Relaxed crystal structures

CaPt3O6 (Cmmm), relaxed in r2SCAN+rVV10:
{"group": "Cmmm", "cell": {"a": 7.21, "b": 10.154, "c": 3.215}, "sites": [["Ca", "2a", 0, 0, 0], ["Pt", "2b", 0.5, 0, 0], ["Pt", "4f", 0.25, 0.25, 0.5], ["O", "4j", 0, 0.1625, 0.5], ["O", "8p", 0.2064, 0.3701, 0]]}

Mg3MoO6 (R3), relaxed in r2SCAN+rVV10:
{"group": "R3", "cell": {"a": 5.114, "c": 13.754}, "sites": [["Mg", "3a", 0, 0, 0], ["Mg", "3a", 0, 0, 0.2159], ["Mg", "3a", 0, 0, 0.5045], ["Mo", "3a", 0, 0, 0.7084], ["O", "9b", 0.0342, 0.3345, 0.7739], ["O", "9b", 0.045, 0.6737, 0.2797]]}

Mg3MoO6 (R-3), relaxed in r2SCAN+rVV10:
{"group": "R-3", "cell": {"a": 8.589, "c": 10.08}, "sites": [["Mg", "18f", 0.043, 0.2702, 0.206], ["Mo", "3a", 0, 0, 0], ["Mo", "3b", 0, 0, 0.5], ["O", "18f", 0.0232, 0.1975, 0.3969], ["O", "18f", 0.0215, 0.1867, 0.8858]]}

Sc3BO6 (Cmc21), relaxed in r2SCAN+rVV10:
{"group": "Cmc2_1", "cell": {"a": 8.139, "b": 10.17, "c": 4.833}, "sites": [["Sc", "4a", 0, 0.1026, 0], ["Sc", "8b", 0.1901, 0.3936, 0.0563], ["B", "4a", 0, 0.3045, 0.6044], ["O", "4a", 0, 0.2931, 0.2977], ["O", "4a", 0, 0.4422, 0.716], ["O", "8b", 0.145, 0.2405, 0.7407], ["O", "8b", 0.1617, 0.0198, 0.2805]]}

Sc3BO6 (Pnma), relaxed in r2SCAN+rVV10:
{"group": "Pbnm", "cell": {"a": 4.556, "b": 10.586, "c": 8.925}, "sites": [["Sc", "8d", 0.9802, 0.6303, 0.4348], ["Sc", "4c", 0.9845, 0.9142, 0.25], ["B", "4c", 0.4084, 0.7195, 0.25], ["O", "4c", 0.7257, 0.7213, 0.25], ["O", "4c", 0.2786, 0.5887, 0.25], ["O", "8d", 0.2714, 0.7844, 0.1165], ["O", "8d", 0.7312, 0.9657, 0.0816]]}

AuSc3O6 (P-1), relaxed in r2SCAN+rVV10:
{"group": "P-1", "cell": {"a": 3.263, "b": 5.277, "c": 6.758, "alpha": 88.47, "beta": 77.61, "gamma": 89.01}, "sites": [["Au", "1a", 0, 0, 0], ["Sc", "1b", 0, 0, 0.5], ["Sc", "2i", 0.3847, 0.5298, 0.7586], ["O", "2i", 0.1259, 0.1982, 0.2249], ["O", "2i", 0.1755, 0.6671, 0.1022], ["O", "2i", 0.4715, 0.2552, 0.5416]]}
